Relaxed structures: Na(110) on La2SiO5(−101) (X1 oxyorthosilicate structure)

The metal film is strained to fit the substrate, and the learned potential PET-MAD placed it. DFT then relaxed the substrate's upper half and the film's two nearest planes, with the rest of the film rigid.

The interface (16 La, 24 Na, 40 O and 8 Si atoms), relaxed in r2SCAN+rVV10:
88
Lattice="0 7.4629 0 -9.7047 0 0 0 0 33.8013" pbc="T T F"
O -1.15 0.617 5.5
O -4.599 3.894 5.761
O -7.136 2.738 5.928
O -2.465 5.598 6.047
O -7.154 6.543 6.165
La -8.573 0.905 6.425
La -2.511 2.685 6.361
Si -1.699 6.926 6.542
Si -5.698 3.066 6.633
La -4.842 6.151 6.825
La -8.412 4.7 6.858
O -0.263 2.878 7.126
O -4.922 1.775 7.206
O -0.341 6.518 7.402
O -2.771 0.322 7.454
O -6.142 4.211 7.765
O -2.663 3.203 8.635
O -8.469 0.986 8.927
O -6.057 7.144 8.937
O -3.936 5.603 9.116
O -8.627 4.664 9.195
La -3.975 1.091 9.443
La -0.358 2.798 9.576
Si -3.194 4.317 9.734
Si -7.126 0.577 9.789
La -0.274 6.537 9.946
La -6.351 4.889 10.086
O -1.666 0.945 10.34
O -6.379 1.868 10.385
O -4.241 3.455 10.637
O -1.83 4.703 10.556
O -7.688 6.955 10.896
O -4.118 0.496 11.828
O -7.56 3.994 12.107
O -0.262 2.743 12.166
O -5.452 5.599 12.339
O -0.425 6.522 12.387
La -5.456 2.57 12.652
La -1.836 0.927 12.762
Si -4.681 6.876 12.932
Si -8.612 3.13 13.008
La -1.739 4.658 13.129
La -7.843 6.36 13.276
O -3.178 2.799 13.529
O -7.869 1.845 13.629
O -5.724 0.302 13.828
O -3.332 6.459 13.772
O -9.156 4.245 14.098
O -5.644 3.215 14.997
O -1.755 0.944 15.289
O -9.02 7.181 15.343
O -6.906 5.625 15.491
O -1.85 4.653 15.553
La -6.927 1.237 15.933
La -3.342 2.79 15.893
Si -6.122 4.359 16.1
Si -0.424 0.575 16.196
La -3.247 6.558 16.262
La -9.326 4.8 16.396
O -4.639 0.947 16.663
O -9.445 1.917 16.774
O -4.71 4.724 16.845
O -7.188 3.521 17.014
O -1.01 6.936 17.277
Na -0.822 1.966 18.965
Na -4.537 1.014 19.106
Na -4.513 4.675 19.218
Na -7.536 3.237 19.281
Na -1.209 6.05 19.442
Na -7.564 6.928 19.809
Na -2.788 3.293 22.002
Na -6.064 1.988 22.312
Na -9.269 4.56 22.251
Na -2.922 7.104 22.254
Na -9.386 0.889 22.409
Na -5.971 5.616 22.453
Na -4.447 0.837 25.313
Na -1.213 2.081 25.313
Na -7.683 3.325 25.313
Na -4.447 4.568 25.313
Na -1.213 5.812 25.313
Na -7.683 7.056 25.313
Na -9.3 0.837 28.289
Na -6.065 2.081 28.289
Na -2.83 3.325 28.289
Na -9.3 4.568 28.289
Na -6.065 5.812 28.289
Na -2.83 7.056 28.289

The strained film alone (24 Na atoms), relaxed in r2SCAN+rVV10:
24
Lattice="0 7.4629 0 -9.7047 0 0 0 0 33.8013" pbc="T T F"
Na -4.414 0.949 19.257
Na -1.112 2.097 19.282
Na -7.596 3.305 19.32
Na -4.412 4.65 19.283
Na -1.162 5.873 19.309
Na -7.605 7.029 19.472
Na -9.327 0.851 22.343
Na -6.064 2.008 22.31
Na -2.834 3.322 22.255
Na -9.297 4.576 22.278
Na -6.04 5.728 22.35
Na -2.847 7.063 22.261
Na -4.447 0.837 25.313
Na -1.213 2.081 25.313
Na -7.683 3.325 25.313
Na -4.447 4.568 25.313
Na -1.213 5.812 25.313
Na -7.683 7.056 25.313
Na -9.3 0.837 28.289
Na -6.065 2.081 28.289
Na -2.83 3.325 28.289
Na -9.3 4.568 28.289
Na -6.065 5.812 28.289
Na -2.83 7.056 28.289

The substrate's slab alone (16 La, 40 O and 8 Si atoms), relaxed in r2SCAN+rVV10:
64
Lattice="0 7.4629 0 -9.7047 0 0 0 0 33.8013" pbc="T T F"
O -1.15 0.617 5.5
O -4.599 3.894 5.761
O -7.136 2.738 5.928
O -2.465 5.598 6.047
O -7.154 6.543 6.165
La -8.573 0.905 6.425
La -2.511 2.685 6.361
Si -1.699 6.926 6.542
Si -5.698 3.066 6.633
La -4.842 6.151 6.825
La -8.412 4.7 6.858
O -0.263 2.878 7.126
O -4.922 1.775 7.206
O -0.341 6.518 7.402
O -2.771 0.322 7.454
O -6.142 4.211 7.765
O -2.663 3.203 8.635
O -8.469 0.986 8.927
O -6.057 7.144 8.937
O -3.936 5.603 9.116
O -8.627 4.664 9.195
La -3.975 1.091 9.443
La -0.358 2.798 9.576
Si -3.194 4.317 9.734
Si -7.126 0.577 9.789
La -0.274 6.537 9.946
La -6.351 4.889 10.086
O -1.666 0.945 10.34
O -6.379 1.868 10.385
O -4.241 3.455 10.637
O -1.83 4.703 10.556
O -7.688 6.955 10.896
O -4.089 0.476 11.825
O -7.572 3.997 12.092
O -0.278 2.757 12.171
O -5.435 5.586 12.337
O -0.44 6.51 12.378
La -5.459 2.565 12.633
La -1.827 0.919 12.777
Si -4.678 6.872 12.933
Si -8.62 3.138 12.997
La -1.748 4.66 13.149
La -7.837 6.366 13.277
O -3.185 2.792 13.524
O -7.882 1.849 13.611
O -5.749 0.316 13.773
O -3.345 6.458 13.808
O -9.149 4.252 14.097
O -5.667 3.244 14.95
O -1.767 0.939 15.321
O -9.047 7.122 15.27
O -6.887 5.681 15.511
O -1.838 4.575 15.602
La -6.971 1.304 15.895
La -3.399 2.756 15.861
Si -6.112 4.388 16.082
Si -0.411 0.525 16.181
La -3.242 6.553 16.301
La -9.305 4.769 16.373
O -4.661 0.915 16.554
O -9.342 1.847 16.677
O -4.676 4.715 16.79
O -7.208 3.557 16.953
O -0.965 6.842 17.226

The strained film alone (24 Na atoms), relaxed in r2SCAN+rVV10:
24
Lattice="0 7.4629 0 -9.7047 0 0 0 0 33.8013" pbc="T T F"
Na -8.576 0.861 19.209
Na -5.341 2.105 19.209
Na -2.106 3.349 19.209
Na -8.576 4.593 19.209
Na -5.341 5.836 19.209
Na -2.106 7.08 19.209
Na -3.724 0.861 22.185
Na -0.489 2.105 22.185
Na -6.958 3.349 22.185
Na -3.724 4.593 22.185
Na -0.489 5.836 22.185
Na -6.958 7.08 22.185
Na -8.576 0.861 25.162
Na -5.341 2.105 25.162
Na -2.106 3.349 25.162
Na -8.576 4.593 25.162
Na -5.341 5.836 25.162
Na -2.106 7.08 25.162
Na -3.724 0.861 28.138
Na -0.489 2.105 28.138
Na -6.958 3.349 28.138
Na -3.724 4.593 28.138
Na -0.489 5.836 28.138
Na -6.958 7.08 28.138
